Relaxed structures from a DFT study of the bcc Mo(110) / L12 Al3Li(111) junction

They can include metastable forms and reference structures, such as a clean host or a free molecule. Learned potentials proposed many of the starting structures, and made any amorphous part.

The stack (45 Al, 15 Li and 60 Mo atoms), relaxed in r2SCAN under constraints:
120
Lattice="5.5578 0 0 -2.7789 15.068 0 0 0 34" pbc="T T F"
Mo 0.926 1.256 6.5
Mo 3.705 1.256 6.5
Mo 0 3.767 6.5
Mo 2.779 3.767 6.5
Mo -0.926 6.278 6.5
Mo 1.853 6.278 6.5
Mo 0.926 8.79 6.5
Mo 3.705 8.79 6.5
Mo 0 11.301 6.5
Mo 2.779 11.301 6.5
Mo -0.926 13.812 6.5
Mo 1.853 13.812 6.5
Mo 0 0 8.732
Mo 2.779 0 8.732
Mo 1.853 2.511 8.732
Mo 4.631 2.511 8.732
Mo 0.926 5.023 8.732
Mo 3.705 5.023 8.732
Mo 0 7.534 8.732
Mo 2.779 7.534 8.732
Mo -0.926 10.045 8.732
Mo 1.853 10.045 8.732
Mo -1.853 12.557 8.732
Mo 0.926 12.557 8.732
Mo 0.926 1.256 10.969
Mo 3.706 1.258 10.971
Mo 0 3.763 10.971
Mo 2.776 3.768 10.969
Mo -0.919 6.27 10.965
Mo 1.859 6.276 10.966
Mo 0.926 8.79 10.964
Mo 3.709 8.784 10.962
Mo 0.004 11.302 10.962
Mo 2.785 11.297 10.964
Mo -0.929 13.816 10.967
Mo 1.849 13.814 10.966
Mo 2.776 0.006 13.194
Mo 1.849 2.512 13.198
Mo 4.619 2.511 13.204
Mo 0.932 5.019 13.208
Mo 3.712 5.019 13.197
Mo 0.013 7.529 13.18
Mo 2.79 7.529 13.187
Mo -0.92 10.039 13.198
Mo 1.867 10.042 13.179
Mo -1.856 12.55 13.181
Mo 0.931 12.551 13.192
Mo 2.762 15.063 13.198
Mo 0.914 1.261 15.379
Mo 3.685 1.253 15.44
Mo 0.001 3.761 15.421
Mo 2.794 3.785 15.424
Mo -0.894 6.29 15.386
Mo 1.884 6.307 15.402
Mo 0.946 8.795 15.379
Mo 3.718 8.77 15.39
Mo 0.015 11.309 15.38
Mo 2.785 11.284 15.407
Mo -0.952 13.786 15.362
Mo 1.822 13.791 15.408
Al 5.41 0.112 17.506
Al 1.898 2.432 17.542
Al 0.068 7.563 17.55
Al -0.988 10.105 17.538
Al -2.012 12.649 17.546
Al -0.098 14.95 17.533
Al 1.063 4.992 17.564
Al 3.852 5.034 17.567
Al 1.79 10.057 17.559
Li 4.655 2.54 17.671
Li 2.849 7.554 17.688
Li 0.793 12.512 17.663
Al 1.877 13.696 19.829
Al 0.468 1.197 19.886
Li 3.247 1.189 19.876
Al 1.745 3.677 19.937
Li 0.287 6.152 19.95
Al -1.085 8.606 19.887
Al 1.678 8.604 19.931
Al 0.356 11.064 19.885
Li 3.131 11.135 19.866
Al -0.913 13.68 19.855
Al 4.513 3.715 20.012
Al 3.054 6.114 19.983
Al 1.768 1.93 22.2
Al 4.544 1.928 22.219
Al 0.339 4.433 22.219
Li 3.112 4.423 22.236
Al -1.063 6.948 22.215
Al 1.707 6.946 22.227
Li 0.344 9.461 22.188
Al 3.123 9.458 22.185
Al -0.992 11.98 22.169
Al 1.786 11.976 22.178
Li -2.359 14.497 22.152
Al 0.429 14.489 22.171
Al 1.752 0.241 24.498
Al 4.531 0.241 24.498
Li 0.363 2.753 24.498
Al 3.142 2.753 24.498
Al 1.752 5.264 24.498
Al 4.531 5.264 24.498
Al 0.363 7.775 24.498
Li 3.142 7.775 24.498
Al -1.026 10.287 24.498
Al 1.752 10.287 24.498
Li 0.363 12.798 24.498
Al 3.142 12.798 24.498
Al 0.363 1.07 26.803
Li 3.142 1.07 26.803
Al 1.752 3.581 26.803
Al 4.531 3.581 26.803
Li 0.363 6.092 26.803
Al 3.142 6.092 26.803
Al -1.026 8.604 26.803
Al 1.752 8.604 26.803
Al 0.363 11.115 26.803
Li 3.142 11.115 26.803
Al -1.026 13.626 26.803
Al 1.752 13.626 26.803

The stack (45 Al, 15 Li and 60 Mo atoms), relaxed in r2SCAN under constraints:
120
Lattice="5.5578 0 0 -2.7789 15.068 0 0 0 34" pbc="T T F"
Mo 0.926 1.256 6.5
Mo 3.705 1.256 6.5
Mo 0 3.767 6.5
Mo 2.779 3.767 6.5
Mo -0.926 6.278 6.5
Mo 1.853 6.278 6.5
Mo 0.926 8.79 6.5
Mo 3.705 8.79 6.5
Mo 0 11.301 6.5
Mo 2.779 11.301 6.5
Mo -0.926 13.812 6.5
Mo 1.853 13.812 6.5
Mo 0 0 8.732
Mo 2.779 0 8.732
Mo 1.853 2.511 8.732
Mo 4.631 2.511 8.732
Mo 0.926 5.023 8.732
Mo 3.705 5.023 8.732
Mo 0 7.534 8.732
Mo 2.779 7.534 8.732
Mo -0.926 10.045 8.732
Mo 1.853 10.045 8.732
Mo -1.853 12.557 8.732
Mo 0.926 12.557 8.732
Mo 0.93 1.254 10.961
Mo 3.706 1.261 10.964
Mo 0.007 3.767 10.961
Mo 2.784 3.773 10.96
Mo -0.927 6.284 10.963
Mo 1.848 6.288 10.965
Mo 0.926 8.799 10.968
Mo 3.706 8.796 10.967
Mo -0.001 11.306 10.97
Mo 2.775 11.307 10.97
Mo -0.922 13.811 10.964
Mo 1.859 13.815 10.966
Mo 0.011 0.006 13.193
Mo 2.791 0.007 13.179
Mo 1.86 2.517 13.196
Mo 4.645 2.518 13.178
Mo 0.927 5.024 13.176
Mo 3.714 5.026 13.183
Mo -0.015 7.548 13.201
Mo 2.774 7.547 13.184
Mo -0.939 10.054 13.193
Mo 1.85 10.054 13.205
Mo -1.854 12.561 13.201
Mo 0.933 12.573 13.198
Mo 1.832 6.279 15.35
Mo 0.94 1.259 15.388
Mo 3.73 1.282 15.384
Mo 0.018 3.771 15.4
Mo 2.799 3.799 15.382
Mo -0.95 6.26 15.385
Mo 0.912 8.814 15.401
Mo 3.676 8.789 15.426
Mo -0.002 11.316 15.383
Mo 2.778 11.323 15.437
Mo 1.881 13.847 15.414
Mo -0.897 13.85 15.384
Al 2.879 0.029 17.549
Al 1.819 2.583 17.535
Al 0.808 5.13 17.54
Al 2.582 7.521 17.529
Al -0.215 7.619 17.513
Al -0.992 10.135 17.522
Al -1.789 12.678 17.55
Al 4.586 2.576 17.557
Al 1.009 12.48 17.558
Li 0.082 0.095 17.693
Li 3.596 5.073 17.662
Li 1.815 9.998 17.653
Al -0.81 6.198 19.849
Al 0.577 8.751 19.849
Al 1.79 1.122 19.886
Al 4.55 1.13 19.943
Li 0.423 3.635 19.867
Al 3.203 3.581 19.876
Al 1.956 6.172 19.858
Li 3.36 8.764 19.865
Al -0.931 11.29 19.918
Al 1.852 11.296 19.97
Al -2.37 13.724 20
Li 0.413 13.745 19.955
Li 0.513 7.026 22.146
Al 0.442 1.982 22.182
Li 3.219 1.979 22.187
Al 1.871 4.495 22.166
Al 4.652 4.499 22.176
Al 3.291 7.014 22.167
Al -0.891 9.519 22.185
Al 1.882 9.52 22.2
Al 0.458 12.015 22.204
Li 3.235 12.008 22.219
Al -0.953 14.536 22.213
Al 1.816 14.537 22.229
Li 0.461 0.305 24.489
Al 3.24 0.305 24.489
Al 1.85 2.817 24.489
Al 4.629 2.817 24.489
Al 0.461 5.328 24.489
Li 3.24 5.328 24.489
Al -0.928 7.839 24.489
Al 1.85 7.839 24.489
Li 0.461 10.351 24.489
Al 3.24 10.351 24.489
Al -0.928 12.862 24.489
Al 1.85 12.862 24.489
Al 1.85 1.134 26.794
Al 4.629 1.134 26.794
Li 0.461 3.645 26.794
Al 3.24 3.645 26.794
Al -0.928 6.156 26.794
Al 1.85 6.156 26.794
Al 0.461 8.668 26.794
Li 3.24 8.668 26.794
Al -0.928 11.179 26.794
Al 1.85 11.179 26.794
Al -2.318 13.69 26.794
Li 0.461 13.69 26.794

The stack (45 Al, 15 Li and 60 Mo atoms), relaxed in r2SCAN under constraints:
120
Lattice="5.5578 0 0 -2.7789 15.068 0 0 0 34" pbc="T T F"
Mo 0.926 1.256 6.5
Mo 3.705 1.256 6.5
Mo 0 3.767 6.5
Mo 2.779 3.767 6.5
Mo -0.926 6.278 6.5
Mo 1.853 6.278 6.5
Mo 0.926 8.79 6.5
Mo 3.705 8.79 6.5
Mo 0 11.301 6.5
Mo 2.779 11.301 6.5
Mo -0.926 13.812 6.5
Mo 1.853 13.812 6.5
Mo 0 0 8.732
Mo 2.779 0 8.732
Mo 1.853 2.511 8.732
Mo 4.631 2.511 8.732
Mo 0.926 5.023 8.732
Mo 3.705 5.023 8.732
Mo 0 7.534 8.732
Mo 2.779 7.534 8.732
Mo -0.926 10.045 8.732
Mo 1.853 10.045 8.732
Mo -1.853 12.557 8.732
Mo 0.926 12.557 8.732
Mo 0.934 1.253 10.967
Mo 3.712 1.252 10.968
Mo -0.002 3.769 10.964
Mo 2.779 3.764 10.963
Mo -0.927 6.282 10.96
Mo 1.856 6.276 10.964
Mo 0.923 8.791 10.964
Mo 3.7 8.798 10.964
Mo 0.005 11.3 10.968
Mo 2.781 11.305 10.969
Mo -0.925 13.81 10.971
Mo 1.856 13.812 10.969
Mo 0.022 0.002 13.198
Mo 1.857 2.513 13.195
Mo 4.645 2.514 13.183
Mo 0.921 5.023 13.178
Mo 3.708 5.025 13.197
Mo -0.01 7.538 13.184
Mo 2.771 7.538 13.176
Mo -0.931 10.047 13.193
Mo 1.849 10.047 13.206
Mo -1.838 12.554 13.203
Mo 0.933 12.553 13.194
Mo 0.008 15.06 13.197
Mo 0.969 1.267 15.42
Mo 3.743 1.274 15.366
Mo 0.016 3.785 15.41
Mo 2.784 3.759 15.38
Mo -0.925 6.298 15.384
Mo 1.849 6.275 15.368
Mo 0.901 8.757 15.394
Mo 3.679 8.778 15.388
Mo -0.011 11.279 15.422
Mo 2.782 11.303 15.418
Mo -0.905 13.806 15.434
Mo 1.867 13.798 15.378
Al 2.841 0.121 17.537
Al 4.819 2.42 17.536
Al 3.837 4.946 17.533
Al 2.764 7.476 17.547
Al 0.876 12.623 17.548
Al -2.671 14.952 17.511
Al 1.057 5.007 17.555
Al -1.051 10.02 17.568
Al 1.73 10.05 17.559
Li 2.017 2.569 17.651
Li -0.021 7.496 17.679
Li -1.884 12.519 17.684
Al 1.102 1.341 19.832
Al 3.884 1.354 19.843
Li -0.187 3.911 19.859
Al 2.587 3.986 19.87
Al 1.282 6.475 19.905
Al 4.043 6.462 19.874
Li 2.73 8.945 19.92
Al -0.042 8.989 19.95
Al 1.282 11.417 19.942
Li -0.236 13.876 19.916
Al 2.549 13.874 19.938
Al -1.485 11.386 20.026
Al 2.56 0.596 22.178
Li 5.348 0.595 22.165
Al 1.187 3.099 22.176
Al 3.962 3.098 22.164
Al -0.153 5.617 22.179
Li 2.625 5.611 22.175
Al 1.274 8.132 22.21
Al 4.045 8.132 22.204
Al 2.655 10.642 22.219
Li -0.118 10.652 22.235
Al -1.549 13.155 22.235
Al 1.224 13.151 22.216
Al -0.159 2.29 24.499
Li 2.62 2.29 24.499
Al 1.23 4.801 24.499
Al 4.009 4.801 24.499
Li -0.159 7.313 24.499
Al 2.62 7.313 24.499
Al -1.549 9.824 24.499
Al 1.23 9.824 24.499
Al -0.159 12.335 24.499
Li 2.62 12.335 24.499
Al -1.549 14.847 24.499
Al 1.23 14.847 24.499
Al 1.23 1.462 26.804
Al 4.009 1.462 26.804
Li -0.159 3.973 26.804
Al 2.62 3.973 26.804
Al 1.23 6.484 26.804
Al 4.009 6.484 26.804
Al -0.159 8.996 26.804
Li 2.62 8.996 26.804
Al -1.549 11.507 26.804
Al 1.23 11.507 26.804
Li -0.159 14.018 26.804
Al 2.62 14.018 26.804

One of the parted halves (60 Mo atoms), relaxed in r2SCAN with the first 24 atoms held:
60
Lattice="5.5578 0 0 -2.7789 15.068 0 0 0 34" pbc="T T F"
Mo 0.926 1.256 6.5
Mo 3.705 1.256 6.5
Mo 0 3.767 6.5
Mo 2.779 3.767 6.5
Mo -0.926 6.278 6.5
Mo 1.853 6.278 6.5
Mo 0.926 8.79 6.5
Mo 3.705 8.79 6.5
Mo 0 11.301 6.5
Mo 2.779 11.301 6.5
Mo -0.926 13.812 6.5
Mo 1.853 13.812 6.5
Mo 0 0 8.732
Mo 2.779 0 8.732
Mo 1.853 2.511 8.732
Mo 4.631 2.511 8.732
Mo 0.926 5.023 8.732
Mo 3.705 5.023 8.732
Mo 0 7.534 8.732
Mo 2.779 7.534 8.732
Mo -0.926 10.045 8.732
Mo 1.853 10.045 8.732
Mo -1.853 12.557 8.732
Mo 0.926 12.557 8.732
Mo 0.926 1.255 10.964
Mo 3.705 1.255 10.964
Mo 0 3.767 10.964
Mo 2.779 3.767 10.963
Mo -0.926 6.278 10.963
Mo 1.852 6.278 10.963
Mo 0.926 8.789 10.963
Mo 3.705 8.789 10.963
Mo 0 11.301 10.963
Mo 2.779 11.301 10.963
Mo -0.927 13.812 10.963
Mo 1.852 13.812 10.964
Mo 0 0 13.208
Mo 2.779 -0.001 13.208
Mo 1.853 2.511 13.208
Mo 4.631 2.511 13.208
Mo 0.926 5.022 13.207
Mo 3.705 5.022 13.207
Mo 0 7.534 13.207
Mo 2.779 7.534 13.207
Mo -0.926 10.045 13.207
Mo 1.852 10.045 13.207
Mo -1.853 12.556 13.208
Mo 0.926 12.556 13.208
Mo 0.926 1.255 15.33
Mo 3.705 1.255 15.33
Mo 0 3.767 15.33
Mo 2.779 3.767 15.33
Mo -0.926 6.278 15.33
Mo 1.853 6.278 15.329
Mo 0.926 8.789 15.33
Mo 3.705 8.789 15.329
Mo -0.001 11.3 15.33
Mo 2.778 11.3 15.33
Mo -0.926 13.812 15.33
Mo 1.852 13.812 15.33

One of the parted halves (45 Al and 15 Li atoms), relaxed in r2SCAN with the first 24 atoms held:
60
Lattice="5.5578 0 0 -2.7789 15.068 0 0 0 34" pbc="T T F"
Al 1.752 0.241 24.498
Al 4.531 0.241 24.498
Li 0.363 2.753 24.498
Al 3.142 2.753 24.498
Al 1.752 5.264 24.498
Al 4.531 5.264 24.498
Al 0.363 7.775 24.498
Li 3.142 7.775 24.498
Al -1.026 10.287 24.498
Al 1.752 10.287 24.498
Li 0.363 12.798 24.498
Al 3.142 12.798 24.498
Al 0.363 1.07 26.803
Li 3.142 1.07 26.803
Al 1.752 3.581 26.803
Al 4.531 3.581 26.803
Li 0.363 6.092 26.803
Al 3.142 6.092 26.803
Al -1.026 8.604 26.803
Al 1.752 8.604 26.803
Al 0.363 11.115 26.803
Li 3.142 11.115 26.803
Al -1.026 13.626 26.803
Al 1.752 13.626 26.803
Li 0.392 2.814 17.397
Li 3.168 7.834 17.401
Li 0.39 12.856 17.403
Al 1.787 0.281 17.626
Al 4.549 0.29 17.621
Al 3.173 2.785 17.647
Al 1.769 5.312 17.622
Al 4.565 5.304 17.626
Al 0.39 7.808 17.648
Al -1.011 10.337 17.623
Al 1.784 10.324 17.628
Al 3.172 12.83 17.648
Al 0.381 1.114 19.889
Al 1.77 3.622 19.891
Al 4.55 3.618 19.898
Al 3.159 6.136 19.891
Al -1.011 8.645 19.89
Al 1.769 8.64 19.9
Al 0.379 11.159 19.891
Al -1.009 13.664 19.9
Al 1.77 13.667 19.891
Li 3.16 1.104 19.965
Li 0.38 6.127 19.966
Li 3.158 11.149 19.966
Al 1.759 1.934 22.203
Al 4.543 1.932 22.205
Al 0.371 4.437 22.204
Li 3.15 4.444 22.2
Al -1.021 6.956 22.204
Al 1.764 6.954 22.206
Li 0.37 9.466 22.199
Al 3.15 9.46 22.205
Al -1.016 11.977 22.206
Al 1.758 11.979 22.204
Li -2.408 14.49 22.199
Al 0.371 14.483 22.205
